Relaxed surfaces of YCuPt (Pnma)

Miller indices refer to the conventional cell with roughly a = 7.0 Å, b = 4.3 Å, c = 7.4 Å. A slab's termination, or an adsorbate's site, needn't be the most stable one. Unless it was free, the lattice is the bulk crystal's, which may come from another functional.

A (001) slab (8 Cu, 8 Pt and 8 Y atoms), relaxed in r2SCAN with the first 10 atoms held:
24
Lattice="4.1431 0 0 0 6.8886 0 0 0 30.6892" pbc="T T F"
Y 3.107 3.276 12.246
Y 3.107 6.72 13.109
Pt 1.036 1.821 13.791
Cu 1.036 4.469 14.06
Cu 3.107 2.419 15.21
Pt 3.107 5.067 15.479
Y 1.036 0.168 16.161
Y 1.036 3.612 17.023
Pt 3.107 1.623 17.705
Cu 3.107 5.864 17.975
Pt 3.107 5.232 7.807
Y 1.036 0.196 8.432
Y 1.036 3.715 9.198
Pt 3.107 1.731 9.785
Cu 3.107 6.006 10.249
Cu 1.036 1.037 11.261
Pt 1.036 5.275 11.567
Cu 1.036 1.006 19.13
Pt 1.036 5.308 19.456
Y 3.107 3.261 19.97
Y 3.107 6.724 21.09
Pt 1.036 1.844 21.57
Cu 1.036 4.344 21.85
Cu 3.107 3.026 22.658
